Relaxed structures: Im-3m Li(100) on Pm-3m SrHg(100)

13 cells of Li(100) on 10 of SrHg(100), with [032] along [013]; the film is strained by −0.3% and −0.3% in the plane and +0.7% along its normal. The learned potential PET-MAD placed the film on the substrate, for up to three pairs of terminations. DFT then relaxed up to 6 Å on each side of the interface, with the rest of the substrate held and the rest of the film rigid, and the same atoms of each slab alone.

The interface (Hg30Li91Sr30), relaxed in r2SCAN+rVV10:
151
Lattice="3.9486 11.8459 0 -11.8459 3.9486 0 0 0 34.56" pbc="T T F"
Sr -7.896 3.946 6.646
Sr -3.948 3.946 6.646
Sr 0.001 3.946 6.646
Sr -7.896 7.894 6.646
Sr -3.948 7.894 6.646
Sr 0.001 7.894 6.646
Sr -7.896 11.843 6.646
Sr -3.948 11.843 6.646
Sr 0.001 11.843 6.646
Sr -7.896 15.791 6.646
Hg -5.922 1.975 8.506
Hg -1.974 1.975 8.506
Hg -9.871 5.923 8.506
Hg -5.922 5.923 8.506
Hg -1.974 5.923 8.506
Hg 1.975 5.923 8.506
Hg -5.922 9.872 8.506
Hg -1.974 9.872 8.506
Hg 1.975 9.872 8.506
Hg -5.922 13.82 8.506
Sr -11.845 3.947 10.533
Sr -7.896 3.947 10.533
Sr -3.948 3.947 10.533
Sr 0.001 3.947 10.533
Sr -7.896 7.896 10.533
Sr -3.948 7.896 10.533
Sr 0.001 7.896 10.533
Sr -7.896 11.845 10.533
Sr -3.948 11.844 10.533
Sr 0.001 11.845 10.533
Hg -5.923 13.813 12.409
Hg -5.845 2.009 12.468
Hg -2.036 2.052 12.55
Hg -9.911 5.999 12.468
Hg -5.885 9.796 12.472
Hg 1.896 9.829 12.47
Hg 1.893 5.863 12.553
Hg -5.842 5.981 12.552
Hg -1.915 9.787 12.556
Hg -1.98 5.927 12.689
Sr -7.939 3.995 14.21
Sr -7.861 11.792 14.224
Sr 3.899 11.803 14.209
Sr -3.895 11.884 14.222
Sr -7.902 7.893 14.464
Sr 0 11.841 14.466
Sr -4.042 3.946 14.678
Sr -0.011 3.861 14.672
Sr 0.089 7.892 14.69
Sr -3.952 7.985 14.686
Hg -5.923 13.818 15.98
Hg -10 5.472 16.352
Hg 2.459 9.77 16.397
Hg -5.799 10.362 16.408
Hg -2.463 13.962 16.403
Hg -1.984 5.913 16.498
Hg -1.892 1.506 16.566
Hg -6.383 5.838 16.562
Hg -9.427 9.926 16.569
Hg -2.047 10.309 16.565
Li -8.092 3.869 17.492
Li -7.773 11.917 17.497
Li -4.012 11.992 17.502
Li -7.772 15.647 17.494
Li -6.59 8.365 17.726
Li 0.462 10.488 17.749
Li -0.487 13.131 17.725
Li -2.568 3.671 17.849
Li 0.248 5.313 17.849
Li -9.22 7.4 17.763
Li -4.216 6.494 17.857
Li -1.406 8.138 17.861
Li -5.931 13.777 18.517
Li 0.011 2.607 18.624
Li -5.291 3.916 18.583
Li 1.313 7.884 18.613
Li -3.97 9.211 18.602
Li -2.25 0.819 19.242
Li -7.056 6.178 19.253
Li -8.746 9.586 19.263
Li -1.713 10.991 19.264
Li -1.979 5.902 19.421
Li 3.218 10.023 19.43
Li -6.087 11.098 19.437
Li -9.717 4.636 19.488
Li -3.24 13.671 19.454
Li -2.272 3.409 20.867
Li 0.512 5.612 20.869
Li -4.473 6.19 20.87
Li -9.366 7.057 20.922
Li -1.697 8.4 20.87
Li -6.434 8.697 20.91
Li 0.817 10.362 20.916
Li -0.826 13.301 20.906
Li -0.165 0.692 21.114
Li -7.182 4.087 21.118
Li -3.818 11.13 21.105
Li -8.609 11.697 21.103
Li -5.934 13.803 21.158
Li -2.59 1.048 22.788
Li 0.144 3.174 22.788
Li -4.716 3.782 22.788
Li -9.576 4.389 22.788
Li -1.982 5.908 22.788
Li -6.842 6.515 22.788
Li 0.751 8.034 22.788
Li -4.109 8.642 22.788
Li -8.969 9.249 22.788
Li -1.375 10.768 22.788
Li -6.235 11.375 22.788
Li -3.501 13.502 22.788
Li -8.361 14.109 22.788
Li -0.163 0.747 24.483
Li -2.289 3.481 24.483
Li -7.149 4.088 24.483
Li 0.445 5.607 24.483
Li -4.415 6.215 24.483
Li -9.275 6.822 24.483
Li -1.681 8.341 24.483
Li -6.541 8.948 24.483
Li 1.052 10.467 24.483
Li -3.808 11.074 24.483
Li -8.667 11.682 24.483
Li -1.074 13.2 24.483
Li -5.934 13.808 24.483
Li -2.594 1.056 26.172
Li 0.14 3.182 26.172
Li -4.72 3.79 26.172
Li -9.579 4.397 26.172
Li -1.986 5.916 26.172
Li -6.846 6.523 26.172
Li 0.748 8.042 26.172
Li -4.112 8.65 26.172
Li -8.972 9.257 26.172
Li -1.378 10.776 26.172
Li -6.238 11.383 26.172
Li -3.505 13.509 26.172
Li -8.364 14.117 26.172
Li -0.167 0.754 28.032
Li -2.293 3.488 28.032
Li -7.153 4.095 28.032
Li 0.44 5.614 28.032
Li -4.42 6.221 28.032
Li -9.28 6.829 28.032
Li -1.686 8.348 28.032
Li -6.546 8.955 28.032
Li 1.048 10.474 28.032
Li -3.812 11.081 28.032
Li -8.672 11.689 28.032
Li -1.078 13.207 28.032
Li -5.938 13.815 28.032

The strained slab of Im-3m Li(100) alone (Li91), relaxed in r2SCAN+rVV10:
91
Lattice="3.9486 11.8459 0 -11.8459 3.9486 0 0 0 24" pbc="T T F"
Li -0.171 0.75 6.755
Li -2.297 3.484 6.755
Li -7.157 4.091 6.755
Li 0.436 5.61 6.755
Li -4.423 6.217 6.755
Li -9.283 6.825 6.755
Li -1.69 8.344 6.755
Li -6.55 8.951 6.755
Li 1.044 10.47 6.755
Li -3.816 11.077 6.755
Li -8.676 11.685 6.755
Li -1.082 13.203 6.755
Li -5.942 13.811 6.755
Li -2.597 1.052 8.615
Li 0.136 3.178 8.615
Li -4.724 3.786 8.615
Li -9.584 4.393 8.615
Li -1.99 5.912 8.615
Li -6.85 6.519 8.615
Li 0.744 8.038 8.615
Li -4.116 8.645 8.615
Li -8.976 9.253 8.615
Li -1.382 10.772 8.615
Li -6.242 11.379 8.615
Li -3.509 13.505 8.615
Li -8.368 14.113 8.615
Li -0.166 0.744 10.306
Li -2.292 3.477 10.306
Li -7.152 4.085 10.306
Li 0.442 5.604 10.306
Li -4.418 6.211 10.306
Li -9.278 6.819 10.306
Li -1.684 8.337 10.306
Li -6.544 8.945 10.306
Li 1.049 10.463 10.306
Li -3.811 11.071 10.306
Li -8.671 11.678 10.306
Li -1.077 13.197 10.306
Li -5.937 13.805 10.306
Li -2.594 1.045 12.001
Li 0.14 3.171 12.001
Li -4.72 3.778 12.001
Li -9.58 4.386 12.001
Li -1.986 5.904 12.001
Li -6.846 6.512 12.001
Li 0.747 8.031 12.001
Li -4.113 8.638 12.001
Li -8.973 9.246 12.001
Li -1.379 10.764 12.001
Li -6.239 11.372 12.001
Li -3.505 13.498 12.001
Li -8.365 14.105 12.001
Li -0.167 0.744 13.696
Li -2.293 3.477 13.696
Li -7.152 4.085 13.696
Li 0.441 5.603 13.696
Li -4.419 6.211 13.696
Li -9.279 6.818 13.696
Li -1.685 8.337 13.696
Li -6.545 8.944 13.696
Li 1.049 10.463 13.696
Li -3.811 11.071 13.696
Li -8.671 11.678 13.696
Li -1.078 13.197 13.696
Li -5.938 13.804 13.696
Li -2.597 1.052 15.385
Li 0.136 3.179 15.385
Li -4.724 3.786 15.385
Li -9.583 4.394 15.385
Li -1.99 5.912 15.385
Li -6.85 6.52 15.385
Li 0.744 8.039 15.385
Li -4.116 8.646 15.385
Li -8.976 9.254 15.385
Li -1.382 10.772 15.385
Li -6.242 11.38 15.385
Li -3.509 13.506 15.385
Li -8.368 14.113 15.385
Li -0.171 0.75 17.245
Li -2.297 3.484 17.245
Li -7.157 4.092 17.245
Li 0.436 5.61 17.245
Li -4.424 6.218 17.245
Li -9.283 6.825 17.245
Li -1.69 8.344 17.245
Li -6.55 8.951 17.245
Li 1.044 10.47 17.245
Li -3.816 11.078 17.245
Li -8.676 11.685 17.245
Li -1.082 13.204 17.245
Li -5.942 13.811 17.245

The interface (Hg30Li91Sr30), relaxed in r2SCAN+rVV10:
151
Lattice="3.9486 11.8459 0 -11.8459 3.9486 0 0 0 35.84" pbc="T T F"
Hg -1.974 1.969 6.545
Hg -9.871 5.918 6.545
Hg -5.923 5.918 6.545
Hg -1.974 5.918 6.545
Hg -9.871 9.866 6.545
Hg -5.923 9.866 6.545
Hg -1.974 9.866 6.545
Hg 1.974 9.866 6.545
Hg -5.923 13.815 6.545
Hg -1.974 13.815 6.545
Sr -7.898 3.946 8.418
Sr -3.949 3.947 8.418
Sr 0 3.946 8.418
Sr -7.898 7.895 8.418
Sr -3.949 7.895 8.418
Sr 0 7.895 8.418
Sr -7.898 11.844 8.418
Sr -3.949 11.844 8.418
Sr 0 11.844 8.418
Sr 3.948 11.844 8.418
Hg -5.922 1.978 10.365
Hg -1.973 1.978 10.365
Hg -9.87 5.926 10.365
Hg -5.922 5.926 10.365
Hg -1.973 5.926 10.365
Hg 1.976 5.926 10.365
Hg -5.922 9.875 10.365
Hg -1.973 9.875 10.365
Hg 1.976 9.875 10.365
Hg -5.922 13.824 10.365
Sr 0.003 0.008 12.308
Sr -7.907 3.945 12.315
Sr -3.949 3.95 12.287
Sr 0.01 3.947 12.298
Sr -7.893 7.888 12.303
Sr -3.953 7.893 12.289
Sr 0.01 7.897 12.288
Sr -7.895 11.853 12.292
Sr -3.956 11.856 12.291
Sr 0.01 11.856 12.296
Hg -5.932 1.978 14.229
Hg -1.963 5.921 14.216
Hg -9.846 9.862 14.238
Hg -5.927 9.864 14.22
Hg -1.969 9.877 14.208
Hg 1.979 9.886 14.242
Hg -1.96 2 14.26
Hg -9.859 5.921 14.275
Hg -5.932 5.891 14.271
Hg -5.955 13.825 14.293
Sr -3.932 3.949 16.104
Sr 0.048 4.033 16.141
Sr -3.915 7.894 16.084
Sr -0.007 7.926 16.087
Sr -7.925 11.814 16.123
Sr -3.957 11.802 16.093
Sr -0.031 11.856 16.116
Sr -0.063 0.046 16.165
Sr -7.921 3.871 16.194
Sr -7.813 7.866 16.159
Li -6.192 14.057 18.543
Li -1.499 2.267 18.625
Li -6.226 5.727 18.586
Li -9.632 9.306 18.699
Li -2.44 5.582 18.819
Li 2.326 9.49 18.758
Li -1.872 9.891 18.886
Li -6.234 10.49 18.886
Li -5.264 2.5 18.956
Li 0.087 7.268 19.324
Li -4.472 8.032 19.343
Li -3.727 12.556 19.317
Li -9.842 5.956 19.379
Li 0.707 11.932 19.355
Li -7.808 3.509 20.27
Li -7.272 8.026 20.284
Li 3.563 11.737 20.317
Li -0.136 4.48 20.361
Li -8.933 11.158 20.608
Li -4.686 5.271 20.805
Li -2.95 2.764 20.896
Li -6.422 12.816 20.936
Li -2.196 7.595 21.048
Li 0.421 9.585 21.028
Li -4.182 10.307 21.072
Li -1.514 12.203 21.09
Li -9.525 8.347 22.204
Li -0.23 2.247 22.29
Li -10.011 3.658 22.34
Li -7.422 5.733 22.263
Li -5.436 2.974 22.423
Li 0.414 6.991 22.4
Li -6.789 10.311 22.431
Li -2.292 5.076 22.509
Li -4.78 7.729 22.451
Li 3.001 9.492 22.455
Li 1.075 12.113 22.459
Li -4.012 12.859 22.494
Li -1.863 9.9 22.716
Li -2.767 2.639 24.276
Li -7.627 3.246 24.276
Li -0.033 4.765 24.276
Li -4.893 5.372 24.276
Li -9.753 5.98 24.276
Li -2.16 7.499 24.276
Li -7.019 8.106 24.276
Li 0.574 9.625 24.276
Li -4.286 10.232 24.276
Li -9.146 10.84 24.276
Li 3.308 11.751 24.276
Li -1.552 12.358 24.276
Li -6.412 12.966 24.276
Li -0.34 2.338 25.971
Li -5.199 2.945 25.971
Li -10.059 3.553 25.971
Li -2.466 5.071 25.971
Li -7.326 5.679 25.971
Li 0.268 7.197 25.971
Li -4.592 7.805 25.971
Li -9.452 8.412 25.971
Li 3.002 9.324 25.971
Li -1.858 9.931 25.971
Li -6.718 10.539 25.971
Li 0.875 12.057 25.971
Li -3.985 12.665 25.971
Li -2.771 2.647 27.66
Li -7.63 3.254 27.66
Li -0.037 4.773 27.66
Li -4.897 5.38 27.66
Li -9.757 5.988 27.66
Li -2.163 7.506 27.66
Li -7.023 8.114 27.66
Li 0.571 9.633 27.66
Li -4.289 10.24 27.66
Li -9.149 10.848 27.66
Li 3.304 11.759 27.66
Li -1.556 12.366 27.66
Li -6.415 12.974 27.66
Li -0.344 2.345 29.52
Li -5.204 2.952 29.52
Li -10.064 3.559 29.52
Li -2.47 5.078 29.52
Li -7.33 5.686 29.52
Li 0.263 7.204 29.52
Li -4.597 7.812 29.52
Li -9.457 8.419 29.52
Li 2.997 9.331 29.52
Li -1.863 9.938 29.52
Li -6.723 10.546 29.52
Li 0.871 12.064 29.52
Li -3.989 12.672 29.52
